Relaxed structures from a DFT study of a Si vacancy near the interface of SiO2 on the polar faces of 4H-SiC

They can include metastable forms and reference structures, such as a clean host or a free molecule. Learned potentials proposed many of the starting structures, and made any amorphous part.

A periodic cell (C91H8O63Si119, charge +1, net moment 1 μB), relaxed in r2SCAN:
281
Lattice="11.0972 0 0 -0.4268 11.089 0 -0.8096 0.6209 25.9901" pbc="T T T"
O 9.665 5.679 0.36
C 4.165 4.647 0.513
C 4.979 1.647 0.643
C 3.225 7.617 0.639
C 8 1.025 0.737
C 7.138 3.926 0.729
C 1.119 5.235 0.747
C 0.182 8.231 0.748
C 2.341 10.538 0.739
C 10.867 0.051 0.762
C 1.952 2.346 0.75
C 10.105 2.976 0.789
C 6.342 6.963 0.811
C 8.206 8.868 0.807
C 5.321 9.829 0.781
Si 3.687 2.899 1.242
Si 2.859 5.842 1.183
Si 6.647 2.185 1.336
Si 8.853 4.238 1.303
Si 5.847 5.174 1.307
Si -0.108 6.512 1.329
Si 1.923 8.797 1.328
Si 7.039 10.316 1.288
Si 1.49 0.628 1.375
Si 0.694 3.525 1.405
Si 4.915 8.11 1.356
Si 9.966 9.429 1.381
Si 4.057 11.05 1.358
Si 9.677 1.308 1.502
C 7.574 7.628 1.508
C 7.837 7.38 3.03
C 2.783 5.842 3.118
C 1.491 0.662 3.248
C 6.622 2.169 3.212
C 3.651 2.902 3.158
C 8.785 4.399 3.154
C 5.756 5.117 3.18
C -0.242 6.553 3.169
C 4.885 8.089 3.221
C 1.912 8.803 3.206
C 10.018 9.522 3.241
C 7.044 10.332 3.189
C 4.051 11.044 3.231
C 9.628 1.385 3.323
C 0.657 3.595 3.261
Si 8.326 2.646 3.849
Si 5.337 3.397 3.835
Si 2.375 4.125 3.823
Si 7.462 5.64 3.764
Si 4.473 6.354 3.821
Si 1.506 7.071 3.805
Si 9.561 7.806 3.798
Si 6.59 8.599 3.823
Si 6.186 0.446 3.855
Si 3.204 1.183 3.854
Si 0.237 1.886 3.921
Si 10.478 4.839 3.854
Si 3.614 9.316 3.861
Si 0.633 10.023 3.87
Si 8.738 10.752 3.895
C 6.183 0.43 5.74
C 3.198 1.179 5.749
C 8.317 2.653 5.729
C 5.331 3.391 5.727
C 2.362 4.129 5.723
C 10.46 4.855 5.726
C 7.467 5.621 5.672
C 4.468 6.352 5.713
C 1.491 7.073 5.702
C 9.582 7.803 5.697
C 6.602 8.576 5.717
C 3.614 9.311 5.747
C 0.218 1.899 5.784
C 0.632 10.032 5.756
C 8.736 10.762 5.764
Si 8.743 4.38 6.339
Si 5.752 5.124 6.334
Si -0.215 6.584 6.338
Si 7.876 7.337 6.337
Si 1.496 0.67 6.399
Si 9.593 1.406 6.372
Si 6.604 2.151 6.364
Si 3.631 2.898 6.382
Si 0.656 3.633 6.368
Si 2.772 5.85 6.365
Si 4.896 8.076 6.363
Si 1.914 8.8 6.374
Si 10.018 9.53 6.372
Si 7.026 10.287 6.388
Si 4.049 11.034 6.386
C 9.585 1.401 8.24
C 6.596 2.137 8.243
C 0.654 3.637 8.241
C 8.741 4.37 8.216
C 5.745 5.123 8.218
C -0.206 6.591 8.215
C 7.874 7.34 8.212
C 1.49 0.675 8.281
C 3.626 2.893 8.274
C 2.768 5.852 8.26
C 4.897 8.073 8.253
C 1.916 8.8 8.262
C 10.019 9.536 8.257
C 7.024 10.288 8.274
C 4.046 11.028 8.277
Si 10.047 3.117 8.838
Si 7.005 3.868 8.825
Si 9.171 6.123 8.812
Si 7.884 0.926 8.91
Si 4.895 1.66 8.934
Si 1.92 2.409 8.918
Si 4.047 4.619 8.904
Si 1.061 5.356 8.897
Si 6.176 6.84 8.878
Si 3.198 7.574 8.909
Si 0.206 8.307 8.889
Si 8.305 9.053 8.893
Si 5.319 9.792 8.919
Si 2.342 10.528 8.911
Si -0.656 11.271 8.896
C 10.057 3.103 10.699
C 6.993 3.857 10.676
C 9.17 6.126 10.661
C 7.885 0.929 10.818
C 1.914 2.416 10.822
C 4.047 4.617 10.812
C 1.058 5.35 10.806
C 6.174 6.837 10.775
C 3.2 7.574 10.814
C 0.2 8.301 10.779
C 8.302 9.052 10.788
C 5.317 9.791 10.822
C 2.334 10.53 10.797
C -0.662 11.28 10.787
C 4.888 1.657 10.861
Si 8.739 4.362 11.101
Si 1.478 0.681 11.409
Si 9.594 1.432 11.45
Si 6.614 2.171 11.449
Si 5.779 5.1 11.387
Si -0.251 6.568 11.393
Si 7.889 7.306 11.386
Si 1.903 8.805 11.418
Si 10.02 9.549 11.394
Si 7.027 10.286 11.444
Si 3.608 2.907 11.499
Si 0.61 3.628 11.453
Si 2.771 5.849 11.452
Si 4.909 8.066 11.465
Si 4.028 11.004 11.482
C 8.744 4.345 12.825
C 1.48 0.681 13.268
C 5.82 5.085 13.269
C -0.28 6.539 13.294
C 7.906 7.276 13.283
C 1.883 8.8 13.293
C 10.02 9.563 13.263
C 7.023 10.286 13.335
C 9.588 1.456 13.429
C 6.625 2.183 13.381
C 0.569 3.629 13.409
C 2.787 5.861 13.358
C 4.924 8.058 13.409
C 4.022 10.985 13.406
C 3.587 2.924 13.465
Si 7.641 5.443 13.801
Si 9.601 7.819 13.849
Si 8.36 2.884 13.883
Si 10.2 4.798 13.854
Si 4.558 6.301 13.929
Si 1.425 7.076 13.898
Si 0.621 10.048 13.889
Si 8.734 10.781 13.938
Si 6.17 0.438 13.974
Si 3.163 1.15 13.975
Si 0.228 1.877 14
Si 5.352 3.417 13.966
Si 2.25 4.199 14.047
Si 6.668 8.531 13.971
Si 3.559 9.218 14.04
C 8.724 4.412 15.151
H 1.264 7.146 15.345
O 9.546 7.948 15.48
O 0.67 10.209 15.537
O 6.042 0.471 15.591
O 2.948 1.026 15.609
O 5.515 3.624 15.599
O 4.79 6.16 15.56
O 6.997 8.566 15.605
O 8.742 10.521 15.571
O 0.421 1.656 15.664
O 1.991 4.48 15.666
O 3.326 8.941 15.659
Si 8.497 9.008 16.141
Si 1.52 0.54 16.238
H 8.703 4.453 16.238
Si 5.183 4.91 16.53
H 10.366 1.734 17.121
Si 2.396 5.126 17.107
O 2.444 6.742 17.101
Si 3.072 8.242 17.119
Si 6.191 0.763 17.161
O 7.409 1.808 17.351
O 3.876 4.556 17.417
O 6.272 5.28 17.663
O 8.776 8.943 17.709
O 4.849 1.449 17.787
O 4.53 8.185 17.804
O 1.189 11.484 17.846
O 6.071 10.41 17.853
O 9.978 1.501 17.976
O 2.071 9.091 18.073
O 1.492 4.586 18.341
Si 8.577 2.137 18.418
O 8.722 3.754 18.588
Si 5.583 9.072 18.633
O 8.961 6.465 18.735
Si 8.396 7.976 18.945
O 6.784 8.065 19.033
Si 1.469 10.307 18.959
Si 4.54 2.228 19.184
Si 5.874 5.044 19.258
O 2.986 2.647 19.363
O 5.494 3.485 19.428
Si 8.692 5.071 19.533
Si 1.845 3.736 19.688
H 4.813 5.933 19.723
O 0.092 9.972 19.74
O 8.128 1.407 19.8
O 4.885 9.572 19.991
O 0.493 3.005 20.216
O 7.208 5.249 20.158
O 2.519 10.663 20.163
O 4.959 1.18 20.338
O 9.038 8.572 20.294
O 9.764 4.861 20.728
Si 4.064 10.766 20.675
O 2.314 4.73 20.921
Si 10.077 9.66 20.869
Si 8.644 1.126 21.296
Si -0.552 3.57 21.331
O 9.25 10.967 21.349
O 9.473 2.45 21.752
O 0.769 6.606 21.985
O -0.342 8.993 22.196
O 4.496 10.64 22.239
O 7.349 0.867 22.258
Si 1.555 5.213 22.276
O 0.37 4.114 22.582
Si 0.074 7.662 22.979
Si 5.626 11.431 23.097
O 2.544 5.491 23.542
O 9.806 7.028 23.721
O 5.268 1.475 23.923
O 1.186 7.936 24.129
O 4.182 3.691 24.212
O 9.794 2.021 24.312
O 8.769 4.54 24.268
O 2.445 10.116 24.33
O 6.16 10.469 24.285
O 0.021 11.216 24.328
O 2.649 1.587 24.368
O 5.129 5.996 24.382
O 6.875 8.076 24.369
O 4.049 8.2 24.355
O 8.708 10.342 24.444
Si 3.726 5.164 24.612
Si 4.112 2.194 24.753
Si 9.614 5.836 24.785
Si 2.524 8.569 24.792
Si 5.432 7.505 24.904
Si 7.34 9.571 24.908
Si 1.532 11.31 24.885
Si 9.658 11.608 24.897
Si 8.829 3.083 25.067
O 7.48 2.117 25.328
O 0.038 5.555 25.314
H 1.048 2.994 25.647
H 6.289 4.507 25.627
H -0.623 8.891 25.644
H 4.484 10.457 25.68

A periodic cell (C91H8O63Si119, charge +2), relaxed in r2SCAN:
281
Lattice="11.0972 0 0 -0.4268 11.089 0 -0.8096 0.6209 25.9901" pbc="T T T"
O 9.656 5.685 0.371
C 4.166 4.648 0.516
C 4.977 1.646 0.639
C 3.234 7.611 0.631
C 8.008 1.018 0.724
C 1.951 2.346 0.747
C 7.139 3.923 0.726
C 1.118 5.233 0.743
C 0.181 8.228 0.744
C 2.341 10.538 0.734
C 10.867 0.048 0.764
C 10.104 2.972 0.786
C 6.386 6.97 0.812
C 8.197 8.823 0.813
C 5.317 9.832 0.771
Si 3.685 2.897 1.244
Si 2.857 5.835 1.185
Si 6.641 2.181 1.335
Si 8.858 4.233 1.301
Si 5.843 5.157 1.316
Si -0.105 6.507 1.329
Si 1.924 8.801 1.327
Si 7.016 10.337 1.29
Si 1.492 0.629 1.377
Si 0.694 3.523 1.405
Si 4.892 8.131 1.36
Si 9.981 9.433 1.394
Si 4.048 11.057 1.357
Si 9.683 1.308 1.503
C 7.55 7.65 1.505
C 7.849 7.366 2.961
C 2.779 5.841 3.115
C 1.493 0.663 3.247
C 6.623 2.168 3.208
C 3.649 2.899 3.156
C 8.785 4.401 3.151
C 5.748 5.112 3.178
C -0.246 6.552 3.167
C 4.886 8.086 3.212
C 1.913 8.802 3.202
C 10.023 9.529 3.242
C 7.047 10.332 3.179
C 4.052 11.042 3.227
C 9.628 1.387 3.32
C 0.655 3.595 3.257
Si 5.332 3.389 3.841
Si 2.373 4.122 3.828
Si 7.449 5.62 3.76
Si 4.465 6.346 3.826
Si 1.506 7.07 3.812
Si 9.579 7.819 3.796
Si 6.567 8.622 3.823
Si 6.181 0.451 3.86
Si 3.204 1.182 3.859
Si 0.238 1.887 3.925
Si 8.326 2.645 3.854
Si 10.478 4.837 3.859
Si 3.607 9.319 3.866
Si 0.64 10.028 3.876
Si 8.745 10.759 3.9
C 6.185 0.427 5.737
C 3.2 1.177 5.748
C 8.318 2.651 5.727
C 5.332 3.387 5.724
C 2.363 4.127 5.721
C 10.462 4.853 5.724
C 7.467 5.62 5.66
C 4.467 6.349 5.709
C 1.492 7.072 5.701
C 9.581 7.802 5.687
C 6.611 8.567 5.699
C 3.617 9.309 5.744
C 0.22 1.898 5.783
C 0.635 10.031 5.755
C 8.738 10.762 5.761
Si 8.745 4.378 6.341
Si 5.751 5.121 6.337
Si -0.213 6.581 6.341
Si 7.882 7.331 6.337
Si 1.498 0.67 6.405
Si 9.596 1.407 6.377
Si 6.605 2.149 6.369
Si 3.631 2.896 6.387
Si 0.657 3.631 6.373
Si 2.771 5.847 6.371
Si 4.894 8.07 6.364
Si 1.915 8.798 6.38
Si 10.02 9.53 6.376
Si 7.032 10.289 6.389
Si 4.05 11.033 6.392
C 9.586 1.399 8.238
C 6.597 2.134 8.242
C 0.655 3.636 8.24
C 8.741 4.369 8.212
C 5.746 5.121 8.214
C -0.205 6.59 8.212
C 7.875 7.338 8.205
C 4.901 8.072 8.246
C 1.491 0.674 8.28
C 3.627 2.892 8.273
C 2.77 5.851 8.258
C 1.918 8.799 8.26
C 10.02 9.534 8.253
C 7.024 10.284 8.268
C 4.047 11.027 8.276
Si 10.049 3.115 8.841
Si 7.006 3.867 8.827
Si 9.173 6.121 8.813
Si 7.885 0.924 8.912
Si 4.896 1.659 8.939
Si 1.921 2.408 8.923
Si 4.048 4.617 8.908
Si 1.062 5.355 8.9
Si 6.178 6.838 8.879
Si 3.2 7.572 8.912
Si 0.208 8.305 8.892
Si 8.307 9.05 8.895
Si 5.32 9.79 8.922
Si 2.343 10.527 8.915
Si -0.654 11.27 8.899
C 10.058 3.102 10.697
C 6.994 3.855 10.673
C 9.17 6.125 10.658
C 7.886 0.927 10.815
C 1.915 2.415 10.822
C 4.048 4.616 10.81
C 1.059 5.35 10.805
C 6.176 6.836 10.771
C 3.203 7.573 10.811
C 0.202 8.3 10.777
C 8.303 9.05 10.784
C 5.318 9.789 10.82
C 2.336 10.529 10.796
C -0.661 11.278 10.786
C 4.889 1.656 10.86
Si 8.74 4.361 11.102
Si 1.479 0.68 11.412
Si 5.78 5.099 11.389
Si -0.25 6.567 11.395
Si 7.89 7.304 11.388
Si 1.905 8.804 11.42
Si 10.021 9.548 11.396
Si 7.028 10.285 11.446
Si 9.595 1.431 11.453
Si 6.615 2.17 11.452
Si 3.609 2.906 11.502
Si 0.611 3.628 11.456
Si 2.773 5.848 11.454
Si 4.911 8.065 11.467
Si 4.029 11.003 11.485
C 8.745 4.344 12.825
C 1.481 0.681 13.267
C 5.821 5.084 13.268
C -0.279 6.538 13.293
C 7.907 7.276 13.281
C 1.884 8.799 13.292
C 10.021 9.563 13.262
C 7.024 10.286 13.334
C 9.59 1.456 13.427
C 6.626 2.182 13.38
C 0.57 3.629 13.407
C 2.788 5.861 13.358
C 4.925 8.057 13.408
C 4.024 10.984 13.405
C 3.588 2.923 13.463
Si 7.642 5.443 13.802
Si 8.361 2.884 13.884
Si 10.201 4.798 13.855
Si 4.559 6.3 13.931
Si 1.426 7.075 13.899
Si 9.602 7.819 13.85
Si 0.622 10.048 13.89
Si 8.735 10.781 13.938
Si 6.171 0.437 13.976
Si 3.165 1.149 13.976
Si 0.229 1.876 14.001
Si 5.354 3.416 13.967
Si 2.251 4.198 14.049
Si 6.669 8.53 13.973
Si 3.56 9.217 14.042
C 8.725 4.411 15.151
H 1.263 7.146 15.346
O 9.547 7.949 15.48
O 0.671 10.21 15.537
O 6.042 0.472 15.592
O 2.949 1.027 15.608
O 5.517 3.623 15.599
O 4.791 6.158 15.56
O 6.998 8.566 15.605
O 8.743 10.522 15.57
O 0.421 1.656 15.663
O 1.991 4.479 15.666
O 3.326 8.938 15.658
Si 8.499 9.009 16.142
Si 1.521 0.541 16.238
H 8.705 4.452 16.237
Si 5.184 4.908 16.532
H 10.366 1.73 17.126
Si 2.397 5.125 17.108
O 2.444 6.741 17.102
Si 3.071 8.241 17.12
Si 6.192 0.764 17.163
O 7.409 1.81 17.353
O 3.876 4.553 17.418
O 6.272 5.277 17.665
O 8.777 8.945 17.71
O 4.85 1.448 17.793
O 4.528 8.186 17.806
O 1.19 11.487 17.845
O 6.072 10.411 17.855
O 9.978 1.502 17.982
O 2.068 9.091 18.072
O 1.494 4.585 18.345
Si 8.577 2.141 18.418
O 8.724 3.757 18.592
Si 5.585 9.071 18.631
O 8.965 6.469 18.739
Si 8.396 7.978 18.944
O 6.784 8.064 19.034
Si 1.469 10.308 18.955
Si 4.543 2.23 19.188
Si 5.874 5.046 19.26
O 2.988 2.645 19.372
O 5.495 3.487 19.437
Si 8.691 5.075 19.534
Si 1.847 3.735 19.689
H 4.813 5.936 19.725
O 0.092 9.98 19.741
O 8.127 1.413 19.803
O 4.89 9.571 19.994
O 0.495 3.007 20.225
O 7.208 5.252 20.161
O 2.518 10.661 20.163
O 4.96 1.181 20.346
O 9.035 8.578 20.297
O 9.762 4.866 20.734
Si 4.063 10.765 20.668
O 2.316 4.729 20.928
Si 10.074 9.668 20.863
Si 8.646 1.133 21.294
Si -0.553 3.575 21.331
O 9.249 10.971 21.361
O 9.473 2.455 21.763
O 0.772 6.612 21.989
O -0.347 9.003 22.198
O 4.494 10.637 22.239
O 7.355 0.87 22.269
Si 1.552 5.215 22.273
O 0.364 4.123 22.59
Si 0.068 7.67 22.97
Si 5.62 11.438 23.082
O 2.542 5.5 23.549
O 9.8 7.035 23.724
O 5.265 1.475 23.924
O 1.176 7.942 24.134
O 4.19 3.698 24.217
O 9.789 2.013 24.314
O 8.759 4.542 24.272
O 6.876 8.078 24.348
O 2.449 10.122 24.33
O 6.149 10.48 24.291
O 0.017 11.208 24.329
O 2.641 1.596 24.368
O 5.13 6.003 24.415
O 4.052 8.216 24.351
O 8.707 10.324 24.478
Si 3.719 5.166 24.613
Si 4.107 2.197 24.744
Si 9.612 5.837 24.775
Si 2.518 8.573 24.776
Si 5.431 7.522 24.88
Si 7.322 9.572 24.887
Si 1.529 11.315 24.877
Si 9.659 11.604 24.898
Si 8.827 3.081 25.061
O 7.474 2.113 25.328
O 0.031 5.555 25.314
H 1.048 2.994 25.643
H 6.287 4.503 25.624
H -0.626 8.89 25.64
H 4.473 10.464 25.67

A periodic cell (C91H8O63Si119, charge +4), relaxed in r2SCAN:
281
Lattice="11.0972 0 0 -0.4268 11.089 0 -0.8096 0.6209 25.9901" pbc="T T T"
O 9.646 5.69 0.376
C 4.16 4.655 0.515
C 4.968 1.654 0.637
C 3.229 7.617 0.628
C 8.001 1.025 0.72
C 1.945 2.353 0.745
C 7.133 3.93 0.724
C 1.11 5.24 0.739
C 0.174 8.234 0.742
C 2.334 10.544 0.731
C 10.86 0.055 0.762
C 10.096 2.978 0.783
C 6.383 6.977 0.809
C 8.191 8.827 0.811
C 5.31 9.839 0.769
Si 3.678 2.905 1.235
Si 2.85 5.842 1.173
Si 6.633 2.188 1.325
Si 8.852 4.243 1.29
Si 5.836 5.165 1.306
Si -0.115 6.513 1.32
Si 1.918 8.807 1.317
Si 7.01 10.344 1.279
Si 4.04 11.065 1.348
Si 1.485 0.635 1.368
Si 0.686 3.53 1.395
Si 4.885 8.138 1.351
Si 9.975 9.44 1.386
Si 9.677 1.315 1.496
C 7.543 7.658 1.497
C 7.841 7.374 2.964
C 8.777 4.408 3.149
C 2.771 5.848 3.113
C 1.485 0.67 3.246
C 6.616 2.175 3.206
C 3.641 2.906 3.156
C 5.741 5.119 3.176
C -0.252 6.56 3.165
C 4.879 8.093 3.211
C 1.906 8.809 3.2
C 10.015 9.537 3.241
C 7.04 10.339 3.176
C 4.045 11.049 3.225
C 9.621 1.395 3.32
C 0.648 3.602 3.256
Si 7.443 5.628 3.747
Si 6.174 0.458 3.847
Si 3.196 1.19 3.848
Si 8.319 2.654 3.841
Si 5.325 3.396 3.828
Si 2.365 4.13 3.817
Si 10.47 4.845 3.847
Si 4.458 6.354 3.813
Si 1.498 7.077 3.799
Si 9.571 7.825 3.784
Si 6.563 8.626 3.811
Si 0.231 1.895 3.915
Si 3.601 9.326 3.853
Si 0.633 10.035 3.864
Si 8.736 10.767 3.889
C 6.179 0.433 5.735
C 3.193 1.183 5.748
C 8.31 2.659 5.726
C 5.325 3.394 5.723
C 2.355 4.134 5.723
C 10.454 4.86 5.723
C 7.461 5.627 5.659
C 4.46 6.356 5.707
C 1.486 7.079 5.699
C 9.575 7.809 5.685
C 6.604 8.574 5.698
C 3.611 9.315 5.742
C 0.213 1.905 5.784
C 0.629 10.038 5.754
C 8.731 10.769 5.761
Si 8.738 4.385 6.327
Si 5.745 5.127 6.322
Si -0.218 6.589 6.328
Si 7.875 7.338 6.323
Si 4.889 8.077 6.349
Si 1.492 0.676 6.393
Si 9.588 1.415 6.365
Si 6.598 2.155 6.356
Si 3.625 2.902 6.375
Si 0.649 3.638 6.362
Si 2.765 5.854 6.358
Si 1.91 8.805 6.366
Si 10.015 9.537 6.363
Si 7.025 10.294 6.376
Si 4.044 11.038 6.378
C 9.579 1.407 8.243
C 6.59 2.14 8.241
C 0.647 3.643 8.246
C 8.733 4.377 8.214
C 5.739 5.128 8.212
C -0.211 6.598 8.212
C 7.868 7.346 8.203
C 4.894 8.079 8.245
C 1.485 0.681 8.281
C 3.62 2.899 8.274
C 2.764 5.859 8.258
C 1.912 8.806 8.259
C 10.014 9.543 8.253
C 7.017 10.291 8.268
C 4.041 11.033 8.275
Si 10.041 3.122 8.839
Si 6.999 3.869 8.818
Si 9.169 6.129 8.804
Si 7.88 0.926 8.908
Si 4.892 1.661 8.933
Si 1.918 2.411 8.92
Si 4.043 4.621 8.902
Si 1.06 5.361 8.896
Si 6.173 6.843 8.87
Si 3.198 7.577 8.905
Si 0.206 8.31 8.885
Si 8.304 9.055 8.887
Si 5.316 9.793 8.915
Si 2.341 10.53 8.908
Si -0.656 11.274 8.895
C 10.054 3.105 10.713
C 6.983 3.862 10.672
C 9.163 6.136 10.656
C 7.879 0.934 10.819
C 1.909 2.424 10.825
C 4.04 4.624 10.812
C 1.054 5.357 10.808
C 6.168 6.844 10.768
C 3.196 7.581 10.813
C 0.194 8.308 10.777
C 8.295 9.058 10.784
C 5.31 9.797 10.82
C 2.329 10.536 10.797
C -0.668 11.288 10.788
C 4.881 1.663 10.862
Si 8.713 4.387 11.1
Si 1.467 0.694 11.42
Si 5.764 5.114 11.392
Si -0.263 6.579 11.402
Si 7.874 7.32 11.39
Si 1.891 8.816 11.429
Si 10.007 9.56 11.403
Si 9.58 1.44 11.47
Si 6.603 2.182 11.461
Si 3.599 2.92 11.515
Si 0.602 3.642 11.472
Si 2.761 5.862 11.465
Si 4.898 8.078 11.475
Si 7.015 10.297 11.454
Si 4.017 11.015 11.495
C 8.764 4.325 12.825
C 1.48 0.683 13.271
C 5.829 5.082 13.265
C -0.281 6.538 13.298
C 7.91 7.269 13.279
C 1.88 8.8 13.297
C 10.02 9.562 13.266
C 7.023 10.285 13.338
C 9.589 1.452 13.437
C 6.625 2.183 13.386
C 0.573 3.631 13.413
C 2.79 5.864 13.365
C 4.927 8.059 13.409
C 4.021 10.983 13.411
C 3.588 2.928 13.472
Si 7.634 5.45 13.819
Si 8.351 2.889 13.908
Si 10.197 4.807 13.876
Si 1.417 7.084 13.923
Si 9.595 7.826 13.87
Si 0.614 10.057 13.912
Si 6.162 0.443 14.003
Si 3.158 1.157 14
Si 0.225 1.883 14.03
Si 5.349 3.425 13.993
Si 4.555 6.307 13.952
Si 6.661 8.537 13.992
Si 8.726 10.783 13.964
Si 2.242 4.21 14.081
Si 3.55 9.223 14.068
C 8.709 4.427 15.155
H 1.25 7.153 15.367
O 9.54 7.951 15.49
O 0.661 10.221 15.547
O 6.034 0.475 15.606
O 2.944 1.025 15.62
O 5.528 3.639 15.609
O 4.807 6.162 15.564
O 6.998 8.562 15.61
O 8.738 10.517 15.583
O 0.43 1.667 15.674
O 1.965 4.495 15.678
O 3.314 8.934 15.666
H 8.681 4.473 16.241
Si 8.493 9.008 16.174
Si 1.518 0.545 16.271
Si 5.183 4.916 16.561
Si 2.382 5.132 17.136
O 2.437 6.747 17.096
Si 3.066 8.245 17.149
Si 6.195 0.763 17.19
H 10.399 1.804 17.199
O 7.418 1.805 17.347
O 3.862 4.552 17.408
O 6.268 5.289 17.684
O 8.774 8.944 17.731
O 4.852 1.451 17.8
O 4.532 8.186 17.803
O 6.075 10.401 17.854
O 1.185 11.492 17.867
O 9.974 1.495 18.008
O 2.063 9.104 18.08
Si 8.571 2.146 18.436
O 1.483 4.585 18.359
O 8.721 3.764 18.578
Si 5.581 9.069 18.648
O 8.961 6.469 18.739
Si 8.391 7.972 18.972
O 6.778 8.06 19.043
Si 1.458 10.309 18.985
Si 4.54 2.23 19.203
Si 5.88 5.047 19.289
O 2.986 2.651 19.367
O 5.496 3.488 19.433
Si 8.699 5.074 19.539
Si 1.844 3.732 19.709
H 4.813 5.934 19.746
O 0.074 9.976 19.743
O 8.103 1.421 19.811
O 4.871 9.572 19.994
O 0.497 2.996 20.238
O 7.219 5.248 20.175
O 2.506 10.662 20.186
O 9.027 8.575 20.318
O 4.953 1.178 20.353
O 9.777 4.864 20.726
Si 4.054 10.765 20.686
O 2.313 4.734 20.935
Si 10.063 9.673 20.879
Si 8.634 1.14 21.303
Si -0.552 3.572 21.342
O 9.236 10.978 21.36
O 9.462 2.462 21.765
O 0.764 6.62 21.989
O -0.348 9.017 22.209
O 4.491 10.633 22.25
O 7.346 0.874 22.278
Si 1.545 5.224 22.279
O 0.361 4.128 22.598
Si 0.063 7.677 22.972
Si 5.614 11.442 23.091
O 2.535 5.515 23.552
O 9.792 7.045 23.723
O 5.257 1.478 23.93
O 1.168 7.947 24.14
O 4.183 3.705 24.215
O 9.782 2.019 24.312
O 8.747 4.548 24.271
O 6.875 8.082 24.344
O 4.048 8.222 24.349
O 2.446 10.129 24.328
O 6.142 10.487 24.303
O 0.01 11.211 24.327
O 2.63 1.606 24.367
O 5.127 6.007 24.418
O 8.703 10.327 24.479
Si 3.714 5.174 24.607
Si 4.097 2.205 24.737
Si 9.604 5.842 24.765
Si 2.514 8.579 24.768
Si 5.428 7.529 24.869
Si 7.319 9.575 24.88
Si 1.523 11.321 24.868
Si 9.652 11.61 24.891
Si 8.819 3.087 25.053
O 7.467 2.118 25.329
O 0.019 5.556 25.314
H 1.043 3 25.641
H 6.279 4.512 25.621
H -0.633 8.897 25.638
H 4.465 10.471 25.668
